Relaxed structures: amorphous Hf0.8La0.2O1.38N0.35 on GaN

The learned potential PET-MAD made the insulator by melting and quenching. DFT then relaxed each cell, the stacks only partly.

A periodic stack with two interfaces, and hydrogen caps where the channel is cut (Ga120H18Hf32La8N136O61), relaxed in r2SCAN:
375
Lattice="9.5674 5.5237 0 -9.5674 5.5237 0 0 0 46.031" pbc="T T T"
Ga 1.61 2.722 0.028
Ga -9.551 5.531 0.022
Ga -4.788 8.279 0.004
Ga -1.6 8.264 0.031
Ga 3.23 5.502 0.482
N -3.168 1.868 0.641
N -7.961 4.607 0.637
N -4.753 4.622 0.641
N -1.566 4.617 0.613
N 1.603 4.592 0.643
N -3.199 7.358 0.646
N 0.024 7.358 0.625
N 3.213 7.379 0.625
N -1.581 10.132 0.649
N -0.007 1.843 0.654
N 4.853 4.617 0.687
N -6.376 7.365 0.691
Ga -3.182 1.848 2.58
Ga -0.009 1.838 2.591
Ga -7.969 4.611 2.574
Ga -4.778 4.616 2.573
Ga -1.598 4.605 2.562
Ga 1.563 4.585 2.631
Ga 4.824 4.586 2.65
Ga -6.378 7.357 2.597
Ga -3.191 7.356 2.583
Ga 0.003 7.364 2.57
Ga 3.191 7.404 2.626
Ga -1.588 10.127 2.588
N 0 0 3.237
N -4.784 2.762 3.237
N -1.595 2.762 3.237
N 1.595 2.762 3.237
N 4.784 2.762 3.237
N -6.378 5.524 3.237
N -3.189 5.524 3.237
N 0 5.524 3.237
N 3.189 5.524 3.237
N 6.378 5.524 3.237
N -1.595 8.286 3.237
N 1.595 8.286 3.237
Ga 0 0 5.194
Ga -4.784 2.762 5.194
Ga -1.595 2.762 5.194
Ga 1.595 2.762 5.194
Ga 4.784 2.762 5.194
Ga -6.378 5.524 5.194
Ga -3.189 5.524 5.194
Ga 0 5.524 5.194
Ga 3.189 5.524 5.194
Ga 6.378 5.524 5.194
Ga -1.595 8.286 5.194
Ga 1.595 8.286 5.194
N -3.189 1.841 5.835
N 0 1.841 5.835
N 3.189 1.841 5.835
N -7.973 4.603 5.835
N -4.784 4.603 5.835
N -1.595 4.603 5.835
N 1.595 4.603 5.835
N 4.784 4.603 5.835
N 7.973 4.603 5.835
N -3.189 7.365 5.835
N 0 7.365 5.835
N 3.189 7.365 5.835
Ga -3.189 1.841 7.792
Ga 0 1.841 7.792
Ga 3.189 1.841 7.792
Ga -7.973 4.603 7.792
Ga -4.784 4.603 7.792
Ga -1.595 4.603 7.792
Ga 1.595 4.603 7.792
Ga 4.784 4.603 7.792
Ga 7.973 4.603 7.792
Ga -3.189 7.365 7.792
Ga 0 7.365 7.792
Ga 3.189 7.365 7.792
N 0 0 8.432
N -4.784 2.762 8.432
N -1.595 2.762 8.432
N 1.595 2.762 8.432
N 4.784 2.762 8.432
N -6.378 5.524 8.432
N -3.189 5.524 8.432
N 0 5.524 8.432
N 3.189 5.524 8.432
N 6.378 5.524 8.432
N -1.595 8.286 8.432
N 1.595 8.286 8.432
Ga 0 0 10.389
Ga -4.784 2.762 10.389
Ga -1.595 2.762 10.389
Ga 1.595 2.762 10.389
Ga 4.784 2.762 10.389
Ga -6.378 5.524 10.389
Ga -3.189 5.524 10.389
Ga 0 5.524 10.389
Ga 3.189 5.524 10.389
Ga 6.378 5.524 10.389
Ga -1.595 8.286 10.389
Ga 1.595 8.286 10.389
N -3.189 1.841 11.029
N 0 1.841 11.029
N 3.189 1.841 11.029
N -7.973 4.603 11.029
N -4.784 4.603 11.029
N -1.595 4.603 11.029
N 1.595 4.603 11.029
N 4.784 4.603 11.029
N 7.973 4.603 11.029
N -3.189 7.365 11.029
N 0 7.365 11.029
N 3.189 7.365 11.029
H -3.189 1.841 12.049
H 0 1.841 12.049
H 3.189 1.841 12.049
H -7.973 4.603 12.049
H -1.595 4.603 12.049
H 4.784 4.603 12.049
H -3.189 7.365 12.049
H 0 7.365 12.049
H 3.189 7.365 12.049
H -3.189 1.841 16.009
H 0 1.841 16.009
H 3.189 1.841 16.009
H -7.973 4.603 16.009
H -1.595 4.603 16.009
H 4.784 4.603 16.009
H -3.189 7.365 16.009
H 0 7.365 16.009
H 3.189 7.365 16.009
N -3.189 1.841 17.029
N 0 1.841 17.029
N 3.189 1.841 17.029
N -7.973 4.603 17.029
N -4.784 4.603 17.029
N -1.595 4.603 17.029
N 1.595 4.603 17.029
N 4.784 4.603 17.029
N 7.973 4.603 17.029
N -3.189 7.365 17.029
N 0 7.365 17.029
N 3.189 7.365 17.029
Ga 0 0 17.669
Ga -4.784 2.762 17.669
Ga -1.595 2.762 17.669
Ga 1.595 2.762 17.669
Ga 4.784 2.762 17.669
Ga -6.378 5.524 17.669
Ga -3.189 5.524 17.669
Ga 0 5.524 17.669
Ga 3.189 5.524 17.669
Ga 6.378 5.524 17.669
Ga -1.595 8.286 17.669
Ga 1.595 8.286 17.669
N 0 0 19.626
N -4.784 2.762 19.626
N -1.595 2.762 19.626
N 1.595 2.762 19.626
N 4.784 2.762 19.626
N -6.378 5.524 19.626
N -3.189 5.524 19.626
N 0 5.524 19.626
N 3.189 5.524 19.626
N 6.378 5.524 19.626
N -1.595 8.286 19.626
N 1.595 8.286 19.626
Ga -3.189 1.841 20.266
Ga 0 1.841 20.266
Ga 3.189 1.841 20.266
Ga -7.973 4.603 20.266
Ga -4.784 4.603 20.266
Ga -1.595 4.603 20.266
Ga 1.595 4.603 20.266
Ga 4.784 4.603 20.266
Ga 7.973 4.603 20.266
Ga -3.189 7.365 20.266
Ga 0 7.365 20.266
Ga 3.189 7.365 20.266
N -3.189 1.841 22.223
N 0 1.841 22.223
N 3.189 1.841 22.223
N -7.973 4.603 22.223
N -4.784 4.603 22.223
N -1.595 4.603 22.223
N 1.595 4.603 22.223
N 4.784 4.603 22.223
N 7.973 4.603 22.223
N -3.189 7.365 22.223
N 0 7.365 22.223
N 3.189 7.365 22.223
Ga 0 0 22.863
Ga -4.784 2.762 22.863
Ga -1.595 2.762 22.863
Ga 1.595 2.762 22.863
Ga 4.784 2.762 22.863
Ga -6.378 5.524 22.863
Ga -3.189 5.524 22.863
Ga 0 5.524 22.863
Ga 3.189 5.524 22.863
Ga 6.378 5.524 22.863
Ga -1.595 8.286 22.863
Ga 1.595 8.286 22.863
N 0 0 24.82
N -4.784 2.762 24.82
N -1.595 2.762 24.82
N 1.595 2.762 24.82
N 4.784 2.762 24.82
N -6.378 5.524 24.82
N -3.189 5.524 24.82
N 0 5.524 24.82
N 3.189 5.524 24.82
N 6.378 5.524 24.82
N -1.595 8.286 24.82
N 1.595 8.286 24.82
Ga -3.168 7.366 25.421
Ga 3.183 7.367 25.44
Ga -1.598 10.115 25.448
Ga -3.177 1.839 25.488
Ga 3.168 1.832 25.452
Ga -0.018 1.86 25.5
Ga -7.965 4.606 25.456
Ga -4.791 4.6 25.493
Ga -1.598 4.59 25.49
Ga 1.589 4.598 25.469
Ga 4.782 4.622 25.458
Ga -0.003 7.365 25.467
N -3.174 7.403 27.342
N 3.156 7.355 27.349
N 3.153 1.849 27.428
N -7.968 4.637 27.38
N -1.624 4.582 27.434
N 1.574 4.577 27.415
N 6.378 7.315 27.436
N -0.012 7.353 27.394
N -1.609 10.096 27.368
N -0.064 1.886 27.472
N -4.812 4.574 27.456
N 4.755 4.612 27.476
Ga -4.783 8.257 27.767
Ga 9.535 5.518 27.919
Ga -0.019 5.516 28.01
Ga 4.757 8.222 27.999
Ga 1.567 8.309 27.999
Ga 1.548 2.763 28.108
Ga 6.411 5.466 28.073
Ga -3.21 5.55 28.052
Ga 3.128 5.557 28.052
Ga -1.581 8.285 28.143
Ga -1.693 2.784 28.248
Ga -6.393 5.518 28.173
O 9.494 5.52 29.748
N -3.236 5.99 29.821
O 4.689 7.666 29.777
O 1.787 8.398 29.781
O 6.595 5.231 29.946
O -0.05 5.425 29.881
O 2.818 5.625 29.868
O 1.438 2.756 30.019
N -6.405 5.85 30.032
N -1.392 8.309 30.001
O -2.182 2.831 30.067
Hf -1.528 6.454 30.843
Hf -8.143 6.275 30.876
Hf 6.001 6.819 31.033
Hf 2.941 7.537 31.018
Hf 1.535 4.607 31.086
Hf -4.661 5.501 31.13
Hf -1.27 9.985 31.119
O -1.47 1.077 31.745
O -5.683 3.735 31.782
O 4.396 6.144 32.017
O -2.621 4.972 32.144
O 1.635 6.434 32.133
O 0.519 10.238 32.086
Hf -1.669 3.109 32.159
O -0.054 4.275 32.291
O -3.533 2.567 32.723
N -4.508 6.762 32.676
O -1.334 7.277 32.695
O 1.557 1.483 32.767
O 2.427 3.923 32.839
O 7.679 4.662 33.298
Hf -0.19 0.486 33.628
Hf 3.446 2.115 33.56
Hf -5.194 3.565 33.703
Hf 3.548 5.597 33.831
Hf -2.734 6.253 33.826
O 4.629 3.793 33.883
O 3.071 7.676 34.008
N -0.967 2.407 34.117
O -6.235 5.219 34.099
La 0.539 7.461 34.215
Hf 0.567 4.017 34.299
Hf 6.34 4.36 34.763
O -3.656 4.497 34.787
N -0.946 5.344 34.765
O 1.87 5.446 34.977
O -2.76 7.898 35.066
O 5.061 5.982 35.165
N -9.015 5.312 35.344
O 3.054 2.051 35.492
Hf -2.083 3.52 35.578
Hf -7.035 5.45 35.928
O 0.069 3.425 36.265
O 7.343 4.919 36.458
O 0.259 7.306 36.586
O 3.139 9.107 36.661
N -3.166 2.364 36.904
O 4.959 3.978 36.94
O -5.146 5.905 36.993
La -0.395 1.078 37.17
Hf -0.299 5.164 37.329
La -2.054 8.144 37.293
Hf 5.462 6.024 37.381
Hf 3.99 2.316 37.514
Hf -4.377 4.106 37.459
N -2.253 4.915 37.459
O -7.65 6.446 37.594
Hf 2.05 7.631 37.739
N 3.729 6.68 38.441
O -3.822 7.508 38.581
O -0.097 3.705 38.822
O 0.656 6.295 38.879
O 6.763 5.95 39.023
O 3.102 2.658 39.246
O -0.024 0.434 39.398
N -4.555 3.8 39.401
N 1.896 8.705 39.411
O -1.288 8.658 39.487
La -2.141 3.189 39.703
La -7.267 5.708 39.802
La 1.737 4.321 40.133
Hf 3.772 7.958 40.234
Hf 8.044 5.045 40.268
Hf 0.34 7.786 40.539
La -3.253 7.468 40.728
O 1.909 6.666 41.324
O -1.189 6.366 41.428
O 6.732 4.045 41.625
O -0.17 3.61 41.779
O -6.323 3.924 41.827
O 4.722 6.891 41.783
N -0.01 9.438 41.815
O -1.617 0.982 41.898
O -4.987 6.516 41.911
N 1.624 0.994 41.994
N -3.029 3.785 41.999
O 2.865 3.964 42.184
Hf -1.364 4.929 42.842
Hf -3.267 1.94 42.91
Hf 0.079 1.923 42.866
Hf -4.712 4.766 42.945
Hf 3.205 2.109 43.035
Hf 1.665 10.049 43.015
La 2.812 6.067 43.175
Hf -1.644 9.891 43.193
O -1.528 2.759 44.132
O 0.139 5.434 44.132
O -3.044 5.455 44.117
N -6.29 5.563 44.119
O 1.484 2.558 44.244
O -4.629 2.838 44.178
O 6.551 5.701 44.181
O 1.783 8.314 44.163
O -0.019 11.014 44.158
O 4.444 3.004 44.301
O -1.71 8.323 44.262
Ga 0.013 5.537 45.948
Ga -4.743 2.806 46.023
Ga -1.572 2.78 45.991
Ga -6.354 5.541 45.97
Ga -3.163 5.54 45.972
Ga 6.422 5.561 46.025
Ga 1.588 8.307 45.974

A periodic stack with two interfaces, and hydrogen caps where the channel is cut (Ga120H18Hf32La8N136O61), relaxed in r2SCAN:
375
Lattice="9.5674 5.5237 0 -9.5674 5.5237 0 0 0 45.9622" pbc="T T T"
Ga 6.398 5.526 0.003
Ga 1.56 8.276 0.035
Ga -4.794 2.775 0.098
Ga -1.576 2.769 0.119
Ga -0.011 5.556 0.111
N 3.195 1.859 0.536
N 0.025 1.826 0.649
N -7.957 4.634 0.622
N 1.626 4.631 0.625
N 4.826 4.583 0.632
N -3.191 7.375 0.608
N 3.184 7.358 0.649
N -1.579 10.129 0.601
N -4.784 4.622 0.652
N -1.614 4.606 0.678
N -0.021 7.395 0.716
N 6.371 7.361 0.666
Ga 3.191 1.844 2.543
Ga 0.011 1.834 2.596
Ga -7.969 4.612 2.578
Ga -4.784 4.612 2.598
Ga -1.602 4.608 2.617
Ga 1.603 4.606 2.581
Ga 4.789 4.596 2.585
Ga -3.189 7.371 2.569
Ga -0.005 7.375 2.624
Ga 3.183 7.36 2.597
Ga 6.375 7.361 2.614
Ga -1.59 10.125 2.573
N 0 0 3.237
N -4.784 2.762 3.237
N -1.595 2.762 3.237
N 1.595 2.762 3.237
N 4.784 2.762 3.237
N -6.378 5.524 3.237
N -3.189 5.524 3.237
N 0 5.524 3.237
N 3.189 5.524 3.237
N 6.378 5.524 3.237
N -1.595 8.286 3.237
N 1.595 8.286 3.237
Ga 0 0 5.194
Ga -4.784 2.762 5.194
Ga -1.595 2.762 5.194
Ga 1.595 2.762 5.194
Ga 4.784 2.762 5.194
Ga -6.378 5.524 5.194
Ga -3.189 5.524 5.194
Ga 0 5.524 5.194
Ga 3.189 5.524 5.194
Ga 6.378 5.524 5.194
Ga -1.595 8.286 5.194
Ga 1.595 8.286 5.194
N -3.189 1.841 5.835
N 0 1.841 5.835
N 3.189 1.841 5.835
N -7.973 4.603 5.835
N -4.784 4.603 5.835
N -1.595 4.603 5.835
N 1.595 4.603 5.835
N 4.784 4.603 5.835
N 7.973 4.603 5.835
N -3.189 7.365 5.835
N 0 7.365 5.835
N 3.189 7.365 5.835
Ga -3.189 1.841 7.792
Ga 0 1.841 7.792
Ga 3.189 1.841 7.792
Ga -7.973 4.603 7.792
Ga -4.784 4.603 7.792
Ga -1.595 4.603 7.792
Ga 1.595 4.603 7.792
Ga 4.784 4.603 7.792
Ga 7.973 4.603 7.792
Ga -3.189 7.365 7.792
Ga 0 7.365 7.792
Ga 3.189 7.365 7.792
N 0 0 8.432
N -4.784 2.762 8.432
N -1.595 2.762 8.432
N 1.595 2.762 8.432
N 4.784 2.762 8.432
N -6.378 5.524 8.432
N -3.189 5.524 8.432
N 0 5.524 8.432
N 3.189 5.524 8.432
N 6.378 5.524 8.432
N -1.595 8.286 8.432
N 1.595 8.286 8.432
Ga 0 0 10.389
Ga -4.784 2.762 10.389
Ga -1.595 2.762 10.389
Ga 1.595 2.762 10.389
Ga 4.784 2.762 10.389
Ga -6.378 5.524 10.389
Ga -3.189 5.524 10.389
Ga 0 5.524 10.389
Ga 3.189 5.524 10.389
Ga 6.378 5.524 10.389
Ga -1.595 8.286 10.389
Ga 1.595 8.286 10.389
N -3.189 1.841 11.029
N 0 1.841 11.029
N 3.189 1.841 11.029
N -7.973 4.603 11.029
N -4.784 4.603 11.029
N -1.595 4.603 11.029
N 1.595 4.603 11.029
N 4.784 4.603 11.029
N 7.973 4.603 11.029
N -3.189 7.365 11.029
N 0 7.365 11.029
N 3.189 7.365 11.029
H -3.189 1.841 12.049
H 0 1.841 12.049
H 3.189 1.841 12.049
H -7.973 4.603 12.049
H -1.595 4.603 12.049
H 4.784 4.603 12.049
H -3.189 7.365 12.049
H 0 7.365 12.049
H 3.189 7.365 12.049
H -3.189 1.841 16.009
H 0 1.841 16.009
H 3.189 1.841 16.009
H -7.973 4.603 16.009
H -1.595 4.603 16.009
H 4.784 4.603 16.009
H -3.189 7.365 16.009
H 0 7.365 16.009
H 3.189 7.365 16.009
N -3.189 1.841 17.029
N 0 1.841 17.029
N 3.189 1.841 17.029
N -7.973 4.603 17.029
N -4.784 4.603 17.029
N -1.595 4.603 17.029
N 1.595 4.603 17.029
N 4.784 4.603 17.029
N 7.973 4.603 17.029
N -3.189 7.365 17.029
N 0 7.365 17.029
N 3.189 7.365 17.029
Ga 0 0 17.669
Ga -4.784 2.762 17.669
Ga -1.595 2.762 17.669
Ga 1.595 2.762 17.669
Ga 4.784 2.762 17.669
Ga -6.378 5.524 17.669
Ga -3.189 5.524 17.669
Ga 0 5.524 17.669
Ga 3.189 5.524 17.669
Ga 6.378 5.524 17.669
Ga -1.595 8.286 17.669
Ga 1.595 8.286 17.669
N 0 0 19.626
N -4.784 2.762 19.626
N -1.595 2.762 19.626
N 1.595 2.762 19.626
N 4.784 2.762 19.626
N -6.378 5.524 19.626
N -3.189 5.524 19.626
N 0 5.524 19.626
N 3.189 5.524 19.626
N 6.378 5.524 19.626
N -1.595 8.286 19.626
N 1.595 8.286 19.626
Ga -3.189 1.841 20.266
Ga 0 1.841 20.266
Ga 3.189 1.841 20.266
Ga -7.973 4.603 20.266
Ga -4.784 4.603 20.266
Ga -1.595 4.603 20.266
Ga 1.595 4.603 20.266
Ga 4.784 4.603 20.266
Ga 7.973 4.603 20.266
Ga -3.189 7.365 20.266
Ga 0 7.365 20.266
Ga 3.189 7.365 20.266
N -3.189 1.841 22.223
N 0 1.841 22.223
N 3.189 1.841 22.223
N -7.973 4.603 22.223
N -4.784 4.603 22.223
N -1.595 4.603 22.223
N 1.595 4.603 22.223
N 4.784 4.603 22.223
N 7.973 4.603 22.223
N -3.189 7.365 22.223
N 0 7.365 22.223
N 3.189 7.365 22.223
Ga 0 0 22.863
Ga -4.784 2.762 22.863
Ga -1.595 2.762 22.863
Ga 1.595 2.762 22.863
Ga 4.784 2.762 22.863
Ga -6.378 5.524 22.863
Ga -3.189 5.524 22.863
Ga 0 5.524 22.863
Ga 3.189 5.524 22.863
Ga 6.378 5.524 22.863
Ga -1.595 8.286 22.863
Ga 1.595 8.286 22.863
N 0 0 24.82
N -4.784 2.762 24.82
N -1.595 2.762 24.82
N 1.595 2.762 24.82
N 4.784 2.762 24.82
N -6.378 5.524 24.82
N -3.189 5.524 24.82
N 0 5.524 24.82
N 3.189 5.524 24.82
N 6.378 5.524 24.82
N -1.595 8.286 24.82
N 1.595 8.286 24.82
Ga -4.77 4.593 25.446
Ga 1.58 10.118 25.446
Ga 0.004 1.844 25.478
Ga 3.19 1.865 25.471
Ga -1.59 4.608 25.459
Ga 1.599 4.607 25.492
Ga 4.778 4.607 25.493
Ga 7.968 4.609 25.471
Ga -3.196 7.368 25.49
Ga -0.004 7.356 25.46
Ga 3.191 7.354 25.484
Ga 6.376 7.358 25.466
N 0.002 1.83 27.417
N -4.784 4.604 27.414
N -1.604 4.609 27.389
N 1.605 4.595 27.417
N 4.776 4.598 27.446
N 7.964 4.616 27.42
N 3.183 7.348 27.413
N 6.373 7.341 27.399
N -0.02 7.352 27.391
N 1.581 10.116 27.446
N 3.198 1.851 27.464
N -3.211 7.371 27.455
Ga -6.383 5.522 27.812
Ga -1.603 2.762 27.98
Ga 1.58 8.242 28.021
Ga -1.598 8.292 28.017
Ga -3.185 5.516 28.066
Ga 0.008 5.498 28.079
Ga 6.36 5.516 28.066
Ga 9.551 5.531 28.085
Ga 4.786 8.271 28.113
Ga 1.575 2.769 28.167
Ga 4.784 2.787 28.16
Ga 3.179 5.511 28.158
O -1.775 2.861 29.816
O -3.165 5.479 29.911
O 9.496 5.496 29.935
O 1.513 8.065 29.866
N 4.808 8.216 29.943
O -1.45 8.43 29.857
N 1.49 2.814 29.997
O 4.849 2.925 30.017
N -0.031 5.476 29.969
O 6.378 5.452 29.993
N 3.215 5.464 30.069
Hf 3.224 7.526 30.904
Hf -1.619 4.578 31.012
Hf -0.147 7.345 30.983
Hf -3.098 1.886 31.073
Hf 1.581 4.494 31.067
O -7.058 6.003 31.175
Hf -1.526 10.158 31.211
Hf 0.64 1.421 31.284
Hf 4.725 4.611 31.265
La -4.019 6.837 31.589
N -1.471 0.933 32.024
O -0.026 3.587 32.032
O -1.731 6.35 32.014
O 4.841 6.551 32.097
O 1.342 6.463 32.198
O -3.172 9.158 32.249
O -2.861 3.467 32.348
O 3.227 3.965 32.502
N 2.883 8.742 32.536
N -0.344 8.88 32.5
Hf -6.977 5.22 32.953
N 0.96 0.977 33.422
O -5.053 5.566 33.51
Hf 1.338 7.842 33.734
La -0.829 2.739 34.042
La 4.73 8.248 34.025
Hf -1.731 8.61 34.036
O 4.963 4.955 34.589
Hf 3.239 3.922 34.657
O -2.894 7.042 34.744
O 1.242 4.021 34.752
O 1.889 9.741 34.763
O 2.76 7.178 34.915
N -0.307 7.675 35.161
O -2.804 2.143 35.315
N 8.027 4.756 35.308
Hf -9.135 5.55 35.288
O -5.807 7.668 35.309
Hf -4.551 6.179 35.445
Hf 6.228 5.765 35.795
O -4.994 4.199 35.989
O -1.208 4.388 36.091
N 0.25 1.846 36.337
Hf -1.335 6.403 36.433
Hf 0.83 3.96 36.731
O 2.902 4.487 36.691
O 4.705 6.879 36.763
La 2.532 8.512 36.845
O -3.34 5.979 37.117
N 0.646 10.231 37.228
O 0.478 5.932 37.31
La -3.058 3.507 37.414
Hf -1.318 9.574 37.459
N 6.245 4.695 37.619
Hf 4.208 5.347 38.014
O -1.458 7.708 38.141
Hf 0.301 1.068 38.229
O 0.907 3.114 38.679
O -1.5 2.029 38.971
O 2.807 6.618 38.985
O 4.025 3.569 39.113
O -6.089 3.76 39.089
O -7.46 6.478 39.138
O -1.482 4.855 39.201
O 8.566 5.058 39.254
O 5.445 6.839 39.309
La 0.339 6.541 39.532
La -3.639 7.873 39.655
Hf 2.47 2.9 40.229
Hf 7.058 6.044 40.192
Hf -0.688 3.459 40.33
Hf 3.93 7.676 40.314
Hf -6.691 5.192 40.424
O 1.122 4.647 40.559
O 6.339 4.267 41.142
N -5.748 6.875 41.091
O 0.853 2.162 41.346
O -5.234 3.97 41.528
N -1.769 1.761 41.689
O -3.158 6.828 41.738
O 3.376 4.028 41.761
O -0.301 7.429 41.811
O 2.622 7.375 41.791
O 1.591 9.986 41.824
O 5.112 6.521 41.853
O -1.062 4.549 42.036
Hf 4.958 4.593 42.721
La 1.589 5.325 42.799
Hf -1.614 6.226 42.924
Hf -4.809 6.57 42.889
Hf 0.04 9.069 42.99
Hf -0.055 1.807 43.071
Hf 3.127 8.941 43.098
Hf -3.216 1.906 43.166
O -4.698 8.301 43.945
O -6.141 5.374 44.014
O 9.515 5.511 43.994
O 1.267 2.91 44.088
O 3.532 5.381 44.115
O -3.252 5.667 44.099
O 6.339 5.653 44.085
O -1.51 8.257 44.064
N 1.456 8.372 44.14
O -4.798 2.81 44.18
O -1.609 2.562 44.251
O -0.196 5.71 44.292
Ga 1.576 2.805 45.9
Ga 4.808 2.775 45.879
Ga -9.557 5.519 45.926
Ga -6.365 5.52 45.894
Ga 3.255 5.524 45.931
Ga -1.584 8.273 45.918
Ga -3.192 5.522 45.952
